Relaxed structures from a DFT study of an O vacancy near the interface of amorphous Al2O3 on amorphous In3GaZn2O8

They can include metastable forms and reference structures, such as a clean host or a free molecule. Learned potentials proposed many of the starting structures, and made any amorphous part.

A periodic cell (Al52Ga10In30O157Zn20, charge +1, net moment 1 μB), relaxed in HSE06:
269
Lattice="11 0 0 0 11 0 0 0 26.1985" pbc="T T T"
O 10.531 4.81 0.043
O 0.333 10.085 0.187
In 8.591 3.707 0.285
O 7.513 9.387 0.291
Zn 6.934 0.201 0.707
Zn 3.635 0.427 0.719
O 5.578 7.045 0.684
In 3.281 3.899 0.995
In 3.498 7.669 1.023
O 1.338 7.74 1.067
In 9.394 9.084 1.069
O 5.568 3.613 1.215
Ga 6.278 5.448 1.389
Zn 0.34 2.575 1.477
O 8.078 5.246 1.529
In 0.13 6.116 1.495
O 9.46 2.529 1.745
O 3.323 9.766 1.708
Zn 1.384 9.833 1.89
O 3.446 1.986 1.987
O 1.315 4.19 2.132
O 9.632 7.425 2.347
O 5.983 0.131 2.416
O 0.957 0.878 2.528
O 8.951 10.5 2.582
In 5.604 2.124 2.691
O 3.841 7.362 3
O 6.238 5.816 3.263
Ga 10.443 0.14 3.426
Zn 8.474 5.737 3.35
Ga 2.459 1.538 3.516
Zn 9.061 2.676 3.582
In 4.232 9.431 3.609
O 0.355 9.481 3.624
O 0.659 6.506 3.651
Zn 4.592 5.106 3.913
O 7.334 1.957 3.962
Ga 10.33 7.812 4.079
O 4.835 3.235 4.174
In 7.312 10.722 4.19
O 9.676 4.407 4.311
In 0.879 4.475 4.269
Zn 2.441 7.041 4.281
O 6.094 9.019 4.327
O 3.375 0.22 4.406
O 10.141 1.374 4.704
O 1.789 2.618 4.843
O 2.946 5.24 4.82
O 8.616 7.218 4.83
In 6.528 7.093 4.939
O 2.949 8.638 5.278
Zn 1.258 9.552 5.42
In 6.274 2.786 5.658
O 8.738 10.132 5.713
O 7.056 4.924 5.843
O 10.887 8.104 5.882
O 6.255 0.519 5.977
Zn 4.258 0.57 6.101
Zn 1.042 1.693 6.431
In 9.21 4.411 6.377
O 0.805 4.871 6.38
O 5.101 6.803 6.369
In 2.839 4.056 6.537
In 9.272 0.94 6.601
O 4.38 2.482 6.64
O 7.977 2.691 6.861
In 8.99 8.319 6.862
O 0.841 10.749 6.879
Zn 0.483 6.601 7.046
O 10.453 2.597 7.221
In 3.88 8.227 7.162
Zn 5.875 5.303 7.357
O 9.495 6.147 7.565
O 4.316 10.261 7.614
O 7.173 8.593 7.834
O 2.045 2.592 7.882
O 1.815 7.827 7.877
In 6.49 10.683 7.938
O 4.106 4.694 8.177
Ga 0.895 9.503 8.237
O 8.42 0.467 8.473
In 3.997 2.445 8.72
O 10.183 8.948 8.71
O 5.932 1.605 8.954
In 7.702 2.702 8.954
O 6.808 4.741 8.998
In 0.321 2.972 9.132
Zn 8.639 5.521 9.246
O 4.387 7.979 9.233
O 9.389 3.754 9.769
Zn 2.225 7.527 9.843
In 6.549 8.051 9.768
O 1.84 9.625 9.82
In 4.02 10.038 9.859
O 10.923 1.102 10.007
O 3.381 0.984 10.064
In 4.746 5.194 10.114
O 6.162 10.074 10.085
Ga 10.114 8.014 10.332
In 9.185 0.106 10.36
O 1.74 3.769 10.416
O 8.476 7.138 10.356
Zn 1.576 0.414 10.63
O 4.558 3.234 10.724
O 0.491 6.896 10.653
Zn 5.834 1.586 10.949
O 7.897 1.673 10.97
O 3.156 6.332 11.076
O 5.965 6.513 11.136
O 9.805 9.476 11.512
Ga 2.921 2.827 11.586
In 1.357 5.333 11.871
In 9.079 3.025 11.984
O 3.712 9.531 12.019
Zn 7.783 6.461 12.156
O 2.007 1.366 12.264
In 4.452 7.485 12.306
O 10.766 4.001 12.454
O 7.861 4.604 12.647
O 5.294 1.198 12.731
O 6.187 8.533 12.77
O 2.869 4.15 12.852
Zn 5.468 10.314 12.887
O 9.973 1.364 13.242
Ga 9.89 8.96 13.316
O 8.66 7.591 13.506
Ga 0.786 1.446 13.589
O 0.593 8.393 13.739
In 2.432 9.448 13.66
O 0.841 5.688 14.011
O 3.369 7.535 14.017
Ga 5.884 2.043 14.22
Al 10.912 4.24 14.177
O 5.642 3.881 14.286
Al 7.465 4.245 14.325
O 7.703 2.434 14.408
Zn 3.808 4.473 14.403
In 7.101 8.509 14.626
O 1.327 10.974 14.552
O 0.892 2.887 14.717
O 6.352 10.471 14.708
O 9.395 9.944 14.824
Al 0.713 7.104 14.957
O 9.401 4.508 15.059
In 9.112 1.084 15.199
O 7.24 5.722 15.388
O 3.028 9.398 15.725
O 5.246 1.588 15.943
O 4.014 5.786 15.921
O 10.169 7.278 15.862
Al 3.601 7.646 15.864
Al 8.936 5.993 15.972
O 5.584 7.699 15.964
O 1.883 6.891 16.222
Al 6.135 0.081 16.322
O 2.985 3.541 16.261
Al 9.735 8.985 16.316
Al 1.79 10.548 16.265
Al 5.725 5.881 16.422
Al 1.186 2.658 16.477
O 8.048 8.489 16.631
O 10.347 2.088 16.651
Al 2.343 5.205 16.7
O 7.82 0.426 16.795
O 2.006 1.167 16.881
Al 4.517 2.892 16.948
O 0.252 9.754 16.934
O 0.623 4.328 17.014
O 5.702 4.207 17.24
Al 9.75 3.605 17.375
O 5.468 9.867 17.407
O 8.869 5.193 17.549
Al 6.503 8.297 17.502
O 8.015 2.919 17.81
O 3.808 7.779 17.86
O 6.594 6.438 17.973
Al 7.24 4.488 18.113
O 2.549 10.294 18.212
Al 7.9 1.269 18.343
Al 4.04 9.433 18.334
O 4.16 2.051 18.43
O 2.508 5.325 18.45
Al 2.501 1.165 18.71
Al 0.793 9.667 18.674
O 1.401 2.61 18.827
Al 2.65 6.994 18.933
Al 1.069 4.401 19.089
O 1.28 8.043 19.141
O 6.441 0.655 19.15
O 10.175 3.527 19.165
O 6.795 8.583 19.25
O 10.11 9.14 19.27
O 9.303 0.935 19.371
O 0.008 5.795 19.432
O 0.754 0.249 19.578
Al 10.862 1.898 19.562
Al 7.186 6.853 19.691
Al 5.026 1.589 19.932
O 7.465 4.784 19.864
Al 9.409 5.076 19.935
Al 10.628 7.482 19.895
O 8.895 6.841 20.039
O 4.495 9.416 20.122
Al 6.345 10.049 20.27
Al 9.444 10.404 20.264
O 3.323 0.925 20.389
O 3.373 6.841 20.531
O 5.876 6.453 20.837
O 5.821 2.903 20.916
O 1.78 4.379 20.922
O 7.93 10.263 21.064
Al 4.782 7.832 21.247
O 0.41 1.958 21.301
Al 6.068 4.7 21.273
O 5.534 0.42 21.369
Al 0.918 0.237 21.488
Al 3.767 10.538 21.474
O 9.84 4.608 21.604
Al 2.892 5.569 21.64
O 0.131 7.475 21.598
O 2.056 9.875 21.556
O 10.374 10.443 21.738
O 6.108 8.85 21.961
Al 1.336 3.161 22.116
Al 6.418 1.756 22.236
O 4.314 4.656 22.206
Al 1.665 8.205 22.37
Al 0.07 5.806 22.503
O 8.081 2.246 22.605
O 3.603 8.291 22.563
Al 7.495 9.624 22.644
O 7.139 4.872 22.736
Al 8.723 4.022 22.843
O 1.85 6.375 22.813
O 2.741 2.456 22.999
O 3.969 10.945 23.296
O 0.999 0.469 23.419
O 0.694 4.155 23.401
Al 10.356 9.993 23.415
Al 4.109 3.455 23.491
O 8.894 8.905 23.451
O 7.003 0.091 23.629
O 5.553 2.431 23.644
O 9.754 5.948 23.676
O 0.691 8.854 23.835
Al 2.635 0.9 23.869
Al 8.447 1.486 24.236
Al 6.548 5.686 24.227
O 5.028 6.459 24.162
Al 4.127 7.908 24.171
O 9.291 3.25 24.407
Al 9.19 7.39 24.387
Al 5.376 10.824 24.374
O 9.773 0.313 24.537
Al 10.933 3.772 24.9
O 7.528 7.047 24.876
O 5.327 9.102 24.883
Al 0.506 0.6 25.291
O 4.045 3.489 25.267
O 2.781 8.068 25.29
O 6.755 4.394 25.397
O 2.335 0.587 25.532
Al 5.801 2.788 25.507
Al 0.958 8.456 25.582
O 0.441 2.31 25.738
O 5.224 0.858 25.821
O 7.503 1.868 25.769
O 10.208 7.817 25.757
Al 6.499 8.132 25.82

A periodic cell (Al52Ga10In30O157Zn20), relaxed in HSE06:
269
Lattice="11 0 0 0 11 0 0 0 26.1985" pbc="T T T"
O 10.545 4.793 0.031
In 8.556 3.695 0.237
O 0.315 10.05 0.206
O 7.473 9.386 0.306
Zn 6.909 0.223 0.736
O 5.541 7.031 0.658
Zn 3.61 0.429 0.76
In 3.36 4.121 0.945
In 3.426 7.441 1.046
O 1.279 7.689 1.099
In 9.361 9.064 1.068
O 5.685 3.525 1.179
O 8.07 5.342 1.333
Ga 6.258 5.407 1.306
Zn 0.278 2.599 1.482
In 0.102 6.037 1.579
O 9.374 2.461 1.666
O 3.303 9.683 1.704
Zn 1.37 9.776 1.9
O 3.407 2.058 1.981
O 1.025 4.188 2.318
O 5.935 0.181 2.437
O 9.578 7.427 2.389
O 0.942 0.871 2.522
O 8.912 10.504 2.559
In 5.464 2.182 2.761
O 3.822 7.25 3.068
O 6.27 5.822 3.188
Zn 8.408 5.835 3.163
Ga 10.402 0.171 3.397
Ga 2.417 1.561 3.494
Zn 8.972 2.748 3.486
In 4.241 9.434 3.559
O 0.305 9.501 3.627
Zn 4.39 5.289 3.687
O 0.6 6.557 3.74
O 7.246 2.031 3.936
Ga 10.272 7.837 4.134
O 4.782 3.463 4.232
O 9.486 4.504 4.151
In 7.297 10.751 4.151
O 3.478 0.294 4.338
Zn 2.348 7.101 4.338
O 6.096 9.025 4.29
In 0.72 4.464 4.364
O 10.056 1.464 4.602
O 1.813 2.6 4.899
O 2.782 5.297 4.917
In 6.487 7.08 4.884
O 8.597 7.213 4.929
O 2.982 8.689 5.255
Zn 1.252 9.549 5.378
In 6.35 2.902 5.636
O 8.791 10.16 5.637
O 6.955 5.037 5.836
O 10.876 8.167 5.936
Zn 4.363 0.536 6.043
O 6.381 0.558 5.99
In 9.056 4.838 6.209
In 3.12 3.89 6.304
O 0.225 4.85 6.361
O 5.128 6.909 6.406
In 9.199 1.024 6.489
Zn 1.186 1.6 6.522
O 4.547 2.412 6.652
O 8.136 2.907 6.793
In 8.956 8.431 6.9
O 1.167 10.675 6.897
Zn 0.419 6.604 7.061
In 3.874 8.29 7.173
O 10.609 2.109 7.444
Zn 5.873 5.417 7.411
O 9.383 6.401 7.65
O 4.353 10.312 7.614
O 2.151 2.777 7.795
O 1.811 7.775 7.889
O 7.182 8.713 7.946
In 6.477 10.754 7.987
O 4.179 4.687 8.163
Ga 0.948 9.473 8.237
O 8.403 0.532 8.415
In 4.037 2.505 8.735
O 10.2 9.112 8.794
In 7.796 2.746 8.889
O 5.981 1.684 8.955
O 6.851 4.775 9.004
In 0.388 2.98 9.12
Zn 8.656 5.579 9.278
O 4.375 8.053 9.265
O 9.46 3.821 9.722
Zn 2.28 7.52 9.848
O 1.85 9.636 9.846
In 6.559 8.137 9.861
In 3.999 10.104 9.886
O 3.306 1.045 10.024
In 4.815 5.176 10.123
In 9.261 0.08 10.231
O 6.122 10.165 10.17
O 10.903 1.262 10.299
O 1.808 3.746 10.412
O 8.5 7.195 10.407
Ga 10.152 8.045 10.357
O 0.526 6.908 10.646
Zn 1.547 0.412 10.683
O 4.617 3.229 10.755
O 7.977 1.672 10.91
Zn 5.963 1.621 10.954
O 3.202 6.313 11.077
O 5.996 6.524 11.147
O 9.838 9.505 11.53
Ga 2.972 2.783 11.588
In 9.197 2.984 11.902
In 1.41 5.318 11.856
O 3.717 9.541 12.036
Zn 7.837 6.419 12.159
O 2.088 1.324 12.325
In 4.468 7.493 12.306
O 10.828 4.006 12.436
O 7.925 4.551 12.611
O 5.338 1.214 12.713
O 6.21 8.548 12.739
Zn 5.498 10.33 12.848
O 2.892 4.119 12.854
O 10.009 1.404 13.299
Ga 9.903 8.965 13.318
O 8.675 7.585 13.512
Ga 0.825 1.442 13.611
O 0.605 8.39 13.748
In 2.445 9.452 13.674
O 0.874 5.681 14.007
O 3.387 7.532 14.017
Ga 5.895 2.045 14.223
Al 10.945 4.231 14.161
O 5.668 3.886 14.257
Al 7.507 4.22 14.293
Zn 3.83 4.466 14.395
O 7.703 2.419 14.457
In 7.109 8.506 14.611
O 1.327 10.959 14.579
O 0.925 2.891 14.732
O 6.347 10.456 14.703
O 9.402 9.937 14.829
O 9.425 4.505 15.021
Al 0.727 7.093 14.956
In 9.127 1.08 15.212
O 7.26 5.702 15.361
O 3.034 9.38 15.739
O 5.243 1.573 15.938
O 4.027 5.768 15.917
Al 8.953 5.971 15.95
O 10.182 7.262 15.862
Al 3.612 7.629 15.865
O 5.596 7.678 15.951
O 1.895 6.874 16.223
Al 6.139 0.066 16.317
O 2.995 3.527 16.278
Al 9.741 8.968 16.314
Al 1.795 10.528 16.285
Al 5.746 5.855 16.398
Al 1.2 2.648 16.491
O 8.054 8.476 16.624
O 10.365 2.075 16.664
Al 2.355 5.189 16.706
O 7.823 0.406 16.797
O 2.014 1.151 16.893
O 0.253 9.735 16.947
Al 4.523 2.87 16.955
O 0.632 4.314 17.033
O 5.716 4.183 17.224
Al 9.763 3.582 17.392
O 5.468 9.846 17.398
O 8.876 5.165 17.524
Al 6.509 8.276 17.491
O 8.026 2.893 17.82
O 3.816 7.755 17.863
O 6.605 6.414 17.955
Al 7.251 4.465 18.1
O 2.551 10.27 18.216
Al 7.9 1.242 18.348
Al 4.045 9.412 18.333
O 4.166 2.03 18.435
O 2.517 5.309 18.458
Al 2.503 1.145 18.722
Al 0.795 9.647 18.688
O 1.405 2.592 18.837
Al 2.658 6.976 18.943
O 6.442 0.623 19.147
Al 1.075 4.385 19.096
O 1.282 8.02 19.145
O 10.177 3.507 19.177
O 6.793 8.556 19.239
O 10.114 9.119 19.284
O 9.305 0.912 19.376
O 0.007 5.774 19.435
O 0.756 0.232 19.586
Al 10.865 1.877 19.571
Al 7.182 6.824 19.682
O 7.469 4.764 19.85
Al 5.031 1.555 19.934
Al 9.41 5.055 19.946
Al 10.627 7.46 19.901
O 8.892 6.819 20.036
O 4.488 9.385 20.122
Al 6.339 10.011 20.271
Al 9.443 10.382 20.274
O 3.326 0.897 20.39
O 3.366 6.816 20.545
O 5.865 6.42 20.819
O 5.836 2.866 20.906
O 1.776 4.356 20.927
O 7.925 10.234 21.061
O 0.405 1.939 21.309
Al 6.062 4.665 21.26
Al 4.775 7.799 21.262
O 5.531 0.381 21.362
Al 0.911 0.219 21.51
Al 3.758 10.507 21.481
O 9.841 4.586 21.609
O 0.124 7.452 21.605
O 2.042 9.851 21.552
Al 2.89 5.539 21.653
O 10.367 10.425 21.75
O 6.111 8.812 21.944
Al 1.33 3.141 22.126
Al 6.427 1.709 22.233
O 4.314 4.61 22.188
Al 1.658 8.185 22.381
Al 0.061 5.785 22.519
O 8.085 2.22 22.596
O 3.591 8.286 22.571
Al 7.485 9.593 22.643
O 7.135 4.857 22.711
Al 8.716 4.005 22.847
O 1.845 6.353 22.817
O 2.732 2.43 23.001
O 3.956 10.929 23.293
O 0.997 0.447 23.426
O 0.688 4.139 23.407
O 8.885 8.878 23.442
Al 10.347 9.96 23.426
Al 4.122 3.409 23.484
O 6.991 0.059 23.612
O 5.549 2.367 23.625
O 9.724 5.93 23.67
O 0.684 8.827 23.847
Al 2.629 0.882 23.89
O 4.989 6.437 24.11
Al 8.449 1.459 24.229
Al 6.516 5.679 24.192
Al 4.092 7.888 24.19
O 9.298 3.223 24.395
Al 9.155 7.366 24.392
Al 5.364 10.811 24.377
O 9.769 0.28 24.541
O 7.481 7.052 24.847
Al 10.941 3.739 24.913
O 5.303 9.084 24.864
O 4.061 3.448 25.245
Al 0.5 0.564 25.313
O 6.721 4.373 25.334
O 2.745 8.004 25.315
O 2.326 0.532 25.546
Al 5.791 2.75 25.511
Al 0.931 8.411 25.603
O 7.487 1.837 25.727
O 0.435 2.274 25.747
O 5.201 0.824 25.831
O 10.166 7.813 25.753
Al 6.467 8.133 25.823
